Relaxed point defects in Ba3GeO (Pnma)

Each is one defect in a periodic cell, named by the atoms that it adds and removes. Nearby atoms may have rearranged, and its site needn't be the most stable one. Unless it was free, the lattice is the bulk crystal's, which may come from another functional.

O in place of one Ba atom (Ba35Ge12O13, charge -4), relaxed in r2SCAN+rVV10:
60
Lattice="7.5801 0 -7.5114 0 -10.7049 0 -7.5801 0 -15.0228" pbc="T T T"
Ba -1.59 -1 -20.546
Ba -1.396 -5.328 -20.441
O -3.62 -0.171 -18.935
O -3.673 -5.51 -18.842
Ge 0.118 -3.017 -18.614
Ge -0.05 -7.943 -18.299
Ba -3.83 -2.857 -18.313
Ba 1.728 -10.319 -17.04
Ba 1.752 -5.673 -17.026
Ba -2.009 -10.289 -16.805
Ba -2.034 -5.745 -16.71
Ba -0.128 -2.675 -15.42
O -7.446 -5.348 -15.091
O -0.054 -10.687 -14.991
Ge -3.747 -8.058 -14.999
Ge 3.643 -8.035 -15.022
Ge -3.59 -2.805 -15.005
O 0.08 -5.32 -14.894
Ba 0.086 -7.999 -14.438
Ba -6.638 -9.365 -13.606
Ba -5.351 -5.153 -13.484
Ba 2.231 -4.886 -13.335
Ba 2.003 -0.389 -13.275
Ba -2.112 -0.355 -13.15
Ba -1.598 -4.924 -12.814
Ba -3.597 -8.016 -11.685
Ba 3.891 -7.987 -11.704
O 3.736 -10.642 -11.251
O -3.766 -5.31 -11.261
Ge 0.173 -2.551 -11.341
Ge -0.238 -7.932 -11.152
O 3.86 -5.237 -11.22
O -3.778 -10.629 -11.148
Ba -4.194 -2.568 -11.022
Ba 3.803 -2.556 -10.608
Ba 1.6 -5.55 -9.656
Ba 1.649 -10.199 -9.631
Ba -2.089 -10.398 -9.167
Ba -2.202 -5.618 -9.083
Ba 5.515 -5.78 -9.04
Ba 5.588 -9.974 -8.729
Ba -0.157 -2.652 -7.999
Ge 3.151 -7.79 -7.846
O -0.089 -5.285 -7.494
Ge -3.609 -2.596 -7.511
O 0.004 -0.012 -7.472
Ge 4.006 -2.836 -7.425
Ba -0.035 -7.992 -7.051
O 6.016 -9.331 -6.315
Ba 2.166 -0.451 -5.927
Ba 2.206 -5.143 -5.843
Ba -1.557 -4.927 -5.281
Ba -1.658 -0.294 -5.288
Ba 4.414 -8.32 -4.769
Ge 0.338 -2.643 -3.984
Ge -0.243 -8.047 -3.756
Ba 1.82 -10.295 -2.202
Ba 1.785 -6.156 -2.051
Ba 0.325 -2.76 -0.708
O 0.223 -0.301 -0.389

O in place of one Ba atom (Ba35Ge12O13, charge -3, atomic moments summing to 0.5 μB), relaxed in r2SCAN+rVV10:
60
Lattice="7.5801 0 -7.5114 0 -10.7049 0 -7.5801 0 -15.0228" pbc="T T T"
Ba 0.313 -8.221 -21.825
Ba -1.487 -5.016 -20.419
Ba -1.126 -0.526 -20.422
O -3.669 -5.454 -18.893
O -3.591 -0.066 -18.837
Ge 0.19 -2.973 -18.566
Ge -0.055 -8.023 -18.531
Ba -3.699 -2.708 -18.333
Ba 1.675 -10.436 -17.189
Ba 1.711 -5.759 -17.076
Ba -1.993 -10.247 -16.759
Ba -2.009 -5.778 -16.726
Ba -0.136 -2.721 -15.366
Ge 3.621 -8.067 -14.987
Ge -3.753 -8.019 -15.044
O -7.447 -5.527 -15.012
Ge -3.557 -2.806 -15.048
O 0.001 -0.027 -15.005
O 0.08 -5.414 -14.933
Ba 0.135 -8.087 -14.425
Ba -5.318 -5.012 -13.434
Ba 2.249 -4.979 -13.38
Ba 2.085 -0.452 -13.352
Ba -2.104 -0.406 -13.103
Ba -1.605 -5.076 -12.844
Ba -3.812 -8.143 -11.785
Ba 3.905 -8.072 -11.684
O -3.767 -5.411 -11.256
Ge 0.184 -2.673 -11.335
O 3.859 -5.321 -11.211
O 3.745 -0.026 -11.237
Ge -0.249 -8.006 -11.145
O -3.676 -0.027 -11.049
Ba -4.031 -2.649 -10.842
Ba 3.723 -2.656 -10.63
Ba 1.562 -10.336 -9.683
Ba 1.577 -5.659 -9.678
Ba -2.097 -10.323 -9.078
Ba -2.173 -5.77 -9.115
Ba 5.522 -5.809 -9.071
Ba 5.449 -10.256 -8.846
Ba -0.191 -2.687 -7.983
Ge 3.146 -7.894 -7.885
O -0.031 -5.347 -7.483
Ge -3.54 -2.68 -7.441
Ge 4.216 -2.744 -7.395
O 0.051 -0.052 -7.4
Ba 0.021 -8.047 -6.909
O 5.532 -9.131 -6.543
Ba 2.242 -5.005 -5.916
Ba 2.334 -0.417 -5.914
Ba -1.561 -4.967 -5.295
Ba -1.556 -0.404 -5.216
Ba 4.217 -8.198 -4.651
Ge 0.398 -2.74 -3.889
Ge -0.208 -8.106 -3.609
Ba 1.818 -5.935 -2.166
Ba 1.906 -10.321 -1.934
Ba 0.271 -2.704 -0.596
O 0.117 -0.195 -0.235

Ge in place of one O atom (Ba36Ge13O11, charge -2), loosely relaxed in r2SCAN+rVV10:
60
Lattice="7.5801 0 -7.5114 0 -10.7049 0 -7.5801 0 -15.0228" pbc="T T T"
Ba 0.367 -7.848 -21.609
Ba -1.647 -4.836 -20.411
Ba -1.554 -0.727 -20.053
Ge 0.388 -2.897 -18.689
Ge -0.302 -8.068 -18.446
Ba -4.069 -2.649 -18.136
Ba 1.623 -10.342 -17.2
Ba 1.652 -5.789 -17.177
Ba -2.115 -5.667 -16.662
Ba -2.234 -10.269 -16.539
Ba -0.075 -2.681 -15.503
Ge 3.532 -8.055 -15.128
O -0.019 -10.689 -15.023
Ge -3.891 -7.928 -15.004
O 0.074 -5.354 -15
Ge -3.333 -2.799 -14.959
Ba 0.081 -8.015 -14.525
Ba -5.364 -4.808 -13.46
Ba -5.084 -0.557 -13.476
Ba 2.17 -0.396 -13.481
Ba 2.202 -4.943 -13.445
Ba -1.599 -4.991 -12.88
Ba -1.564 -0.417 -12.825
Ba 3.865 -8.003 -11.897
Ba -3.616 -8.025 -11.765
O 3.714 -0.001 -11.377
O 3.759 -5.356 -11.269
O -3.754 -5.349 -11.269
Ge 0.241 -2.683 -11.329
Ge -0.234 -8.023 -11.208
O -3.709 -0.002 -11.163
Ba 3.621 -2.681 -10.77
Ba -3.861 -2.704 -10.633
Ba 1.57 -10.29 -9.712
Ba 1.606 -5.719 -9.656
Ba -2.167 -10.319 -9.057
Ba 5.087 -10.149 -9.063
Ba 5.366 -5.905 -9.078
Ba -2.2 -5.762 -9.092
Ba -0.081 -2.691 -8.012
Ge 3.337 -7.909 -7.579
O -0.07 -5.354 -7.539
Ge 3.899 -2.783 -7.532
O 0.023 -0.018 -7.515
Ge -3.528 -2.654 -7.408
Ba 0.086 -8.026 -7.028
Ba 2.239 -0.437 -5.998
Ba 2.118 -5.046 -5.876
Ba -1.645 -4.918 -5.359
Ba -1.616 -0.369 -5.337
Ba 4.073 -8.058 -4.403
Ge 0.309 -2.641 -4.092
Ge -0.384 -7.81 -3.847
O 3.793 -5.354 -3.758
O 3.793 -0.002 -3.758
Ba 1.558 -9.981 -2.489
Ba 1.655 -5.875 -2.127
Ba -0.356 -2.859 -0.928
O 0.002 -5.355 -0.003
Ge 0.003 -0.002 -0.004

Ge in place of one O atom (Ba36Ge13O11, charge -1, atomic moments summing to 0.5 μB), relaxed in r2SCAN+rVV10:
60
Lattice="7.5801 0 -7.5114 0 -10.7049 0 -7.5801 0 -15.0228" pbc="T T T"
Ba 0.365 -7.798 -21.599
Ba -1.643 -4.826 -20.401
Ba -1.596 -0.709 -20.013
Ge 0.396 -2.859 -18.723
Ge -0.29 -8.056 -18.448
Ba -4.102 -2.664 -18.135
Ba 1.636 -10.336 -17.186
Ba 1.646 -5.78 -17.189
Ba -2.127 -5.671 -16.656
Ba -2.223 -10.275 -16.523
Ba -0.068 -2.676 -15.534
Ge 3.537 -8.047 -15.137
O -0.005 -10.694 -15.02
Ge -3.916 -7.928 -15.017
O 0.058 -5.344 -15.013
Ge -3.355 -2.731 -14.944
Ba 0.095 -8.014 -14.524
Ba 2.172 -0.393 -13.467
Ba 2.18 -4.938 -13.442
Ba -5.358 -4.758 -13.445
Ba -5.15 -0.516 -13.416
Ba -1.59 -4.98 -12.871
Ba -1.546 -0.411 -12.824
Ba 3.829 -8.003 -11.887
Ba -3.593 -8.02 -11.772
O 3.714 -10.696 -11.337
O 3.756 -5.36 -11.265
O -3.751 -5.348 -11.271
Ge 0.242 -2.697 -11.325
Ge -0.236 -8.009 -11.212
O -3.709 -0.012 -11.2
Ba 3.598 -2.688 -10.763
Ba -3.824 -2.704 -10.65
Ba 1.551 -10.297 -9.712
Ba 1.594 -5.727 -9.666
Ba -2.168 -10.314 -9.07
Ba 5.156 -10.192 -9.122
Ba 5.362 -5.95 -9.091
Ba -2.176 -5.77 -9.094
Ba -0.091 -2.694 -8.013
Ge 3.359 -7.978 -7.593
O -0.053 -5.364 -7.524
Ge 3.922 -2.781 -7.518
O 0.009 -0.014 -7.517
Ge -3.534 -2.661 -7.399
Ba 0.074 -8.032 -7.003
Ba 2.229 -0.434 -6.015
Ba 2.132 -5.038 -5.881
Ba -1.631 -0.373 -5.352
Ba -1.641 -4.929 -5.348
Ba 4.109 -8.045 -4.403
Ge 0.296 -2.652 -4.09
Ge -0.389 -7.849 -3.814
O 3.793 -5.355 -3.758
O 3.793 -0.002 -3.758
Ba 1.601 -10.001 -2.526
Ba 1.65 -5.883 -2.136
Ba -0.357 -2.912 -0.938
O 0.003 -5.355 -0.002
Ge 0.003 -0.002 -0.002

Ge in place of one Ba atom (Ba35Ge13O12, charge -2, atomic moments summing to 0.9 μB), relaxed in r2SCAN+rVV10:
60
Lattice="7.5801 0 -7.5114 0 -10.7049 0 -7.5801 0 -15.0228" pbc="T T T"
Ba -1.495 -0.045 -20.46
Ba -1.512 -5.257 -20.38
Ge 0.813 -8.163 -19.837
Ge 0.144 -2.65 -18.934
Ba -3.89 -2.663 -18.383
Ge -0.795 -7.933 -18.112
Ba 1.645 -10.252 -17.268
Ba 1.62 -5.826 -17.237
Ba -2.232 -10.467 -16.629
Ba -2.28 -5.561 -16.579
Ba -0.022 -2.685 -15.649
Ge -3.803 -8.022 -15.184
Ge 3.547 -8.039 -15.186
O 0.027 -0.041 -15.055
O 0.049 -5.314 -15.027
Ge -3.557 -2.706 -14.976
Ba 0.02 -8.025 -14.574
Ba -5.481 -5.201 -13.551
Ba -5.419 -0.231 -13.58
Ba 2.191 -4.955 -13.441
Ba 2.155 -0.401 -13.444
Ba -1.598 -4.893 -12.901
Ba -1.597 -0.479 -12.914
Ba -3.47 -8.044 -11.931
Ba 3.899 -8.028 -11.895
Ge 0.314 -2.681 -11.38
O 3.846 -10.684 -11.29
Ge -0.103 -8.04 -11.252
O -3.766 -5.364 -11.325
O 3.841 -5.365 -11.273
O -3.721 -0.032 -11.329
Ba -4.071 -2.687 -10.936
Ba 3.768 -2.674 -10.712
Ba 1.708 -10.329 -9.654
Ba 1.666 -5.734 -9.679
Ba -2.162 -10.371 -9.181
Ba -2.205 -5.704 -9.167
Ba 5.524 -10.119 -9.098
Ba 5.467 -5.919 -9.039
Ba -0.131 -2.689 -8.115
Ge 3.417 -8.05 -7.58
O -0.028 -5.338 -7.574
O 7.542 -5.199 -7.58
Ge -3.592 -2.668 -7.581
O -0.019 -0.025 -7.568
Ge 3.972 -2.67 -7.47
Ba 0.029 -8.024 -7.115
Ba 2.16 -4.941 -5.933
Ba 2.135 -0.411 -5.907
Ba -1.584 -4.966 -5.355
Ba -1.608 -0.4 -5.384
Ba 3.66 -8.013 -4.28
Ge -0.233 -8.003 -3.854
Ge 0.225 -2.682 -3.894
O 3.73 -10.674 -3.782
O 3.709 -5.345 -3.793
Ba 1.587 -10.131 -2.053
Ba 1.544 -5.856 -2.083
Ba -0.225 -2.681 -0.573
O -0.016 -0.163 -0.124

Ge in place of one Ba atom (Ba35Ge13O12, charge -4), relaxed in r2SCAN+rVV10:
60
Lattice="7.5801 0 -7.5114 0 -10.7049 0 -7.5801 0 -15.0228" pbc="T T T"
O -0.034 -5.412 -22.483
O -0.018 -0.021 -22.433
Ba 0.166 -8.068 -21.746
Ba -1.782 -5.024 -20.41
Ba -1.447 -0.264 -20.16
Ge 0.19 -2.96 -19.006
O -3.794 0.001 -18.737
Ge -0.895 -7.641 -18.605
Ge 1.033 -9.103 -18.482
Ba -3.925 -2.646 -18.2
Ba 1.585 -5.896 -17.361
Ba -1.904 -10.203 -16.699
Ba -2.241 -5.619 -16.561
Ba 0.09 -2.579 -15.795
Ge -4.034 -8.041 -15.099
O 0.107 -5.323 -15.137
Ba 0.49 -8.249 -15.009
Ge -3.526 -2.701 -14.939
O 0.015 -0.079 -14.884
Ba 2.15 -5.044 -13.459
Ba 2.208 -0.458 -13.462
Ba -5.371 -4.979 -13.416
Ba -5.358 -0.433 -13.199
Ba -1.537 -5.065 -12.963
Ba -1.481 -0.599 -12.877
Ba -3.481 -8.176 -11.847
Ba 3.777 -8.081 -11.664
Ge 0.016 -7.995 -11.38
O -3.451 -0.161 -11.365
O -3.737 -5.372 -11.324
Ge 0.346 -2.823 -11.289
O 3.826 -5.385 -11.184
O 3.79 -0.063 -11.231
Ba 3.71 -2.718 -10.698
Ba -4.024 -2.638 -10.681
Ba 1.554 -10.366 -9.647
Ba 1.654 -5.757 -9.606
Ba -2.137 -5.649 -9.191
Ba 5.435 -5.862 -9.071
Ba -2.48 -10.336 -9.04
Ba 5.458 -10.323 -9.043
Ba -0.143 -2.66 -8.041
Ge 3.486 -8.093 -7.581
O -0.001 -5.341 -7.497
O -0.076 -0.003 -7.511
Ge -3.481 -2.73 -7.392
Ge 3.973 -2.651 -7.423
Ge -3.647 -7.799 -7.333
Ba -0.036 -8.034 -6.979
Ba 2.109 -4.898 -5.873
Ba 2.193 -0.37 -5.862
Ba -1.664 -5.039 -5.335
Ba -1.594 -0.384 -5.285
Ba 3.584 -8.016 -4.243
O 3.628 -5.295 -3.718
Ge 0.183 -2.703 -3.725
Ge -0.21 -8.11 -3.623
Ba 1.561 -5.754 -2.08
Ba 1.755 -10.345 -1.909
Ba -0.171 -2.696 -0.366

Ge in place of one Ba atom (Ba35Ge13O12, charge -1, atomic moments summing to 0.4 μB), loosely relaxed in r2SCAN+rVV10:
60
Lattice="7.5801 0 -7.5114 0 -10.7049 0 -7.5801 0 -15.0228" pbc="T T T"
Ba -1.581 -0.522 -20.624
Ba -1.48 -5.168 -20.443
Ge 0.268 -8.397 -20.162
Ge 0.164 -2.72 -18.812
Ba -3.905 -2.717 -18.376
Ge -0.365 -7.695 -18.047
Ba 1.615 -10.289 -17.257
Ba 1.733 -5.517 -17.017
Ba -2.135 -10.431 -16.718
Ba -2.237 -5.531 -16.56
Ba -0.1 -2.634 -15.496
Ge 3.524 -8.044 -15.153
O 0.019 -10.694 -15.053
Ge -3.766 -8.085 -15.143
Ge -3.574 -2.677 -15
O 0.023 -5.264 -14.927
Ba 0.029 -7.973 -14.527
Ba -5.474 -0.282 -13.64
Ba -5.484 -5.093 -13.53
Ba 2.149 -0.369 -13.437
Ba 2.161 -4.901 -13.318
Ba -1.663 -0.324 -12.921
Ba -1.619 -4.921 -12.825
Ba -3.784 -8.005 -11.856
Ba 3.893 -8.012 -11.861
Ge 0.249 -2.615 -11.365
O -3.798 -10.675 -11.318
O 3.829 -10.665 -11.26
O -3.823 -5.341 -11.299
Ge -0.254 -8.003 -11.205
O 3.838 -5.344 -11.217
Ba -3.99 -2.625 -10.915
Ba 3.737 -2.64 -10.662
Ba 1.658 -10.292 -9.676
Ba 1.653 -5.736 -9.628
Ba -2.147 -10.309 -9.2
Ba -2.169 -5.749 -9.156
Ba 5.557 -10.077 -9.081
Ba 5.476 -5.924 -9.026
Ba -0.164 -2.688 -8.067
Ge 3.372 -8.039 -7.622
Ge -3.645 -2.691 -7.563
O -0.03 -0.016 -7.569
O -0.041 -5.353 -7.543
Ge 4.04 -2.741 -7.431
Ba 0.035 -8.031 -7.067
Ba 2.138 -0.393 -5.953
Ba 2.156 -5.01 -5.874
Ba -1.66 -0.384 -5.407
Ba -1.606 -4.964 -5.338
Ba 4.051 -8.062 -4.402
Ge 0.275 -2.648 -4.073
O 3.839 -10.7 -3.851
Ge -0.267 -8.028 -3.842
O 3.787 -5.429 -3.784
Ba 1.641 -10.174 -2.167
Ba 1.633 -6.069 -2.049
Ba -0.103 -2.753 -0.855
O 0.038 -0.282 -0.251
O 0.039 -5.208 -0.111

Ge in place of one Ba atom (Ba35Ge13O12, charge -3, atomic moments summing to 0.4 μB), loosely relaxed in r2SCAN+rVV10:
60
Lattice="7.5801 0 -7.5114 0 -10.7049 0 -7.5801 0 -15.0228" pbc="T T T"
O -0.031 -5.419 -22.475
O -0.027 -0.024 -22.447
Ba 0.15 -8.08 -21.778
Ba -1.77 -5.008 -20.41
Ba -1.463 -0.291 -20.175
Ge 0.211 -2.915 -19
O -3.797 -10.7 -18.731
Ge -0.873 -7.668 -18.598
Ge 1.053 -9.074 -18.512
Ba -3.938 -2.651 -18.209
Ba 1.632 -5.89 -17.303
Ba -1.987 -10.24 -16.641
Ba -2.256 -5.599 -16.533
Ba 0.112 -2.58 -15.78
Ge -4.051 -8.035 -15.097
O 0.104 -5.317 -15.136
Ba 0.491 -8.242 -14.983
Ge -3.513 -2.699 -14.949
O 0.002 -0.071 -14.912
Ba 2.215 -0.453 -13.47
Ba 2.154 -5.053 -13.449
Ba -5.357 -4.979 -13.435
Ba -5.327 -0.467 -13.245
Ba -1.528 -5.065 -12.955
Ba -1.435 -0.581 -12.843
Ba -3.449 -8.172 -11.828
Ba 3.771 -8.08 -11.677
Ge 0.006 -8.014 -11.392
O -3.448 -0.157 -11.382
O -3.744 -5.37 -11.325
Ge 0.341 -2.829 -11.263
O 3.819 -5.388 -11.178
O 3.779 -0.065 -11.239
Ba 3.701 -2.721 -10.69
Ba -4.003 -2.639 -10.694
Ba 1.552 -10.345 -9.645
Ba 1.652 -5.772 -9.605
Ba -2.121 -5.647 -9.192
Ba 5.439 -10.335 -9.061
Ba 5.428 -5.854 -9.071
Ba -2.49 -10.334 -9.039
Ba -0.148 -2.658 -8.024
Ge 3.509 -8.092 -7.568
O 0.003 -5.343 -7.494
O -0.08 0.001 -7.514
Ge -3.49 -2.73 -7.403
Ge 3.985 -2.647 -7.407
Ge -3.648 -7.807 -7.341
Ba -0.041 -8.035 -6.976
Ba 2.108 -4.909 -5.876
Ba 2.175 -0.365 -5.867
Ba -1.675 -5.028 -5.335
Ba -1.599 -0.397 -5.287
Ba 3.575 -8.016 -4.242
O 3.649 -5.305 -3.719
Ge 0.188 -2.696 -3.727
Ge -0.206 -8.097 -3.63
Ba 1.568 -5.744 -2.079
Ba 1.698 -10.341 -1.954
Ba -0.179 -2.702 -0.37

Ba in place of one O atom (Ba37Ge12O11, charge +2, atomic moments summing to 1 μB), loosely relaxed in r2SCAN+rVV10:
60
Lattice="7.5801 0 -7.5114 0 -10.7049 0 -7.5801 0 -15.0228" pbc="T T T"
Ba -0.004 -7.686 -21.692
Ba -1.585 -4.694 -20.311
Ba -1.665 -0.515 -19.912
Ge 0.5 -2.671 -18.838
Ge -0.349 -8.029 -18.498
Ba -4.054 -2.744 -18.13
Ba 1.612 -10.306 -17.157
Ba 1.59 -5.751 -17.195
Ba -2.307 -5.878 -16.507
Ba -2.284 -10.308 -16.424
Ba -0.145 -2.713 -15.622
Ge 3.475 -8.027 -15.178
Ge -4.398 -8.213 -15.089
O -0.039 -5.361 -15.05
O -7.575 -5.357 -15.024
Ge -3.419 -2.767 -14.959
O -0.021 -0.011 -15.042
Ba 0.182 -8.013 -14.533
Ba 2.189 -4.885 -13.469
Ba 2.181 -0.462 -13.503
Ba -5.294 -4.869 -13.403
Ba -5.03 -0.592 -13.204
Ba -1.535 -4.926 -12.819
Ba -1.447 -0.425 -12.774
Ba 3.717 -7.968 -11.994
Ba -3.678 -8.027 -11.802
O 3.627 -10.634 -11.352
Ge -0.3 -8.003 -11.264
O -3.739 -5.383 -11.265
O 3.743 -5.323 -11.273
Ge 0.303 -2.704 -11.273
O -3.624 -0.073 -11.186
Ba 3.683 -2.68 -10.731
Ba -3.715 -2.74 -10.546
Ba 1.447 -10.283 -9.765
Ba 1.535 -5.78 -9.722
Ba 5.032 -10.114 -9.332
Ba -2.187 -5.822 -9.07
Ba 5.303 -5.834 -9.14
Ba -2.182 -10.245 -9.032
Ba -0.181 -2.693 -8.001
Ge 3.417 -7.934 -7.584
O 0.022 -10.693 -7.496
O 0.042 -5.346 -7.488
Ba 7.575 -0.008 -7.512
Ge -3.472 -2.678 -7.357
Ge 4.411 -2.492 -7.445
Ba 0.145 -7.994 -6.91
Ba 2.285 -0.398 -6.109
Ba 2.312 -4.826 -6.032
Ba -1.604 -0.4 -5.377
Ba -1.583 -4.959 -5.34
Ba 4.057 -7.967 -4.415
Ge 0.354 -2.68 -4.045
O 3.789 -10.704 -3.76
O 3.793 -5.354 -3.759
Ge -0.496 -8.043 -3.698
Ba 1.669 -10.198 -2.617
Ba 1.589 -6.014 -2.232
Ba 0.011 -3.033 -0.857

Ba in place of one O atom (Ba37Ge12O11, charge +4), loosely relaxed in r2SCAN+rVV10:
60
Lattice="7.5801 0 -7.5114 0 -10.7049 0 -7.5801 0 -15.0228" pbc="T T T"
Ba -0.042 -7.638 -21.77
Ba -1.599 -4.701 -20.305
Ba -1.702 -0.491 -19.905
Ge 0.472 -2.619 -18.879
Ge -0.306 -8.077 -18.595
Ba -4.041 -2.755 -18.146
Ba 1.595 -5.757 -17.184
Ba 1.61 -10.303 -17.109
Ba -2.304 -5.919 -16.499
Ba -2.3 -10.31 -16.408
Ba -0.193 -2.719 -15.661
Ge 3.449 -8.01 -15.181
Ge -4.449 -8.233 -15.093
O -0.092 -5.361 -15.076
O -7.575 -5.358 -15.023
Ge -3.536 -2.679 -14.971
O -0.049 -0.02 -15.035
Ba 0.165 -8.02 -14.502
Ba 2.172 -4.893 -13.482
Ba 2.166 -0.51 -13.514
Ba -5.315 -4.877 -13.366
Ba -5.035 -0.474 -13.101
Ba -1.56 -4.91 -12.819
Ba -1.433 -0.428 -12.748
Ba 3.725 -7.978 -12.019
Ba -3.679 -8.002 -11.788
O 3.599 -10.645 -11.406
Ge -0.299 -7.974 -11.254
O -3.748 -5.373 -11.256
O 3.75 -5.334 -11.28
Ge 0.3 -2.732 -11.282
O -3.599 -0.062 -11.131
Ba 3.681 -2.705 -10.748
Ba -3.723 -2.729 -10.519
Ba 1.434 -10.278 -9.79
Ba 1.558 -5.797 -9.72
Ba 5.035 -10.232 -9.438
Ba 5.324 -5.828 -9.174
Ba -2.17 -5.817 -9.055
Ba -2.166 -10.193 -9.022
Ba -0.16 -2.687 -8.033
Ge 3.533 -8.023 -7.574
O 0.047 -10.685 -7.502
O 0.092 -5.347 -7.46
Ge -3.447 -2.697 -7.355
Ge 4.455 -2.475 -7.444
Ba 0.192 -7.988 -6.868
Ba 2.302 -0.401 -6.128
Ba 2.305 -4.79 -6.037
Ba -1.601 -0.402 -5.42
Ba -1.589 -4.952 -5.348
Ba 4.043 -7.952 -4.397
Ge 0.316 -2.63 -3.944
O 3.793 -5.353 -3.758
O 3.794 0.001 -3.766
Ge -0.471 -8.092 -3.653
Ba 1.714 -10.217 -2.639
Ba 1.606 -6.009 -2.236
Ba 0.049 -3.082 -0.777
Ba 0.001 -10.704 -0.006

Ba in place of one O atom (Ba37Ge12O11, charge -2), relaxed in r2SCAN+rVV10:
60
Lattice="7.5801 0 -7.5114 0 -10.7049 0 -7.5801 0 -15.0228" pbc="T T T"
Ba -0.013 -0.022 -22.512
Ba 0.185 -7.789 -21.638
Ba -1.593 -4.742 -20.348
Ba -1.629 -0.643 -19.998
O -3.79 -5.361 -18.776
Ge 0.517 -2.801 -18.73
Ge -0.322 -8.024 -18.442
Ba -4.131 -2.697 -18.116
Ba 1.587 -10.36 -17.254
Ba 1.621 -5.743 -17.22
Ba -2.178 -5.704 -16.613
Ba -2.272 -10.288 -16.485
Ba -0.052 -2.68 -15.544
O 0.005 -10.692 -15.052
Ge 3.524 -8.058 -15.143
Ge -4.051 -7.977 -15.041
O -7.577 -5.368 -15.018
O 0.069 -5.349 -15.018
Ge -3.291 -2.805 -14.943
Ba 0.132 -8.011 -14.572
Ba -5.304 -4.861 -13.473
Ba 2.183 -0.401 -13.468
Ba 2.199 -4.906 -13.433
Ba -5.066 -0.61 -13.392
Ba -1.539 -4.992 -12.85
Ba -1.499 -0.41 -12.82
Ba 3.75 -7.991 -11.881
Ba -3.647 -8.054 -11.816
O 3.667 -10.643 -11.305
Ge -0.263 -8.03 -11.25
O -3.732 -5.392 -11.286
Ge 0.271 -2.687 -11.28
O 3.743 -5.334 -11.242
O -3.661 -0.081 -11.219
Ba 3.661 -2.671 -10.707
Ba -3.737 -2.736 -10.644
Ba 1.502 -10.312 -9.707
Ba 1.544 -5.724 -9.682
Ba -2.184 -10.325 -9.054
Ba 5.057 -10.116 -9.118
Ba 5.314 -5.87 -9.059
Ba -2.195 -5.811 -9.094
Ba -0.126 -2.704 -7.955
Ge 3.292 -7.904 -7.592
O -0.063 -5.365 -7.513
Ge 4.063 -2.732 -7.476
O -0.003 -0.024 -7.475
Ge -3.517 -2.662 -7.38
Ba 0.056 -8.035 -6.991
Ba 2.261 -0.425 -6.028
Ba 2.187 -5.016 -5.92
Ba -1.615 -4.982 -5.312
Ba -1.587 -0.359 -5.268
Ba 4.12 -8.033 -4.416
Ge 0.317 -2.698 -4.085
Ge -0.496 -7.928 -3.799
O 3.777 -0.003 -3.743
Ba 1.612 -10.092 -2.485
Ba 1.601 -5.988 -2.175
Ba -0.183 -2.947 -0.89

Ba in place of one O atom (Ba37Ge12O11, charge +3, atomic moments summing to 0.5 μB), relaxed in r2SCAN+rVV10:
60
Lattice="7.5801 0 -7.5114 0 -10.7049 0 -7.5801 0 -15.0228" pbc="T T T"
Ba -0.004 -7.66 -21.704
Ba -1.587 -4.695 -20.305
Ba -1.688 -0.485 -19.907
Ge 0.487 -2.627 -18.883
Ge -0.343 -8.043 -18.524
Ba -4.037 -2.751 -18.13
Ba 1.605 -10.303 -17.16
Ba 1.585 -5.752 -17.215
Ba -2.302 -5.895 -16.513
Ba -2.278 -10.301 -16.417
Ba -0.147 -2.713 -15.674
Ge 3.467 -8.015 -15.17
Ge -4.424 -8.214 -15.096
O -0.048 -5.355 -15.071
Ge -3.435 -2.729 -14.952
O -0.022 -0.018 -15.046
Ba 0.167 -8.013 -14.522
Ba 2.181 -4.886 -13.468
Ba 2.172 -0.48 -13.507
Ba -5.304 -4.865 -13.39
Ba -5.029 -0.524 -13.178
Ba -1.539 -4.921 -12.827
Ba -1.438 -0.423 -12.77
Ba 3.723 -7.98 -11.974
Ba -3.652 -8.015 -11.806
O 3.612 -10.65 -11.367
Ge -0.293 -7.988 -11.263
O -3.743 -5.377 -11.268
O 3.746 -5.33 -11.269
Ge 0.295 -2.719 -11.274
O -3.614 -0.057 -11.17
Ba 3.656 -2.692 -10.732
Ba -3.721 -2.727 -10.561
Ba 1.436 -10.284 -9.767
Ba 1.54 -5.787 -9.711
Ba 5.023 -10.178 -9.358
Ba -2.177 -5.818 -9.07
Ba 5.307 -5.845 -9.15
Ba -2.171 -10.23 -9.029
Ba -0.17 -2.693 -8.015
Ge 3.432 -7.971 -7.589
O 0.022 -10.687 -7.489
O 0.051 -5.35 -7.467
Ba 7.571 -0.012 -7.51
Ge -3.464 -2.69 -7.367
Ge 4.445 -2.482 -7.44
Ba 0.149 -7.993 -6.862
Ba 2.282 -0.403 -6.119
Ba 2.311 -4.811 -6.032
Ba -1.602 -0.404 -5.374
Ba -1.582 -4.956 -5.324
Ba 4.044 -7.959 -4.413
Ge 0.351 -2.668 -4.022
O 3.788 -10.703 -3.759
O 3.793 -5.354 -3.761
Ge -0.482 -8.087 -3.649
Ba 1.692 -10.228 -2.615
Ba 1.597 -6.019 -2.236
Ba 0.016 -3.058 -0.844
O 0.004 -5.358 -0.002
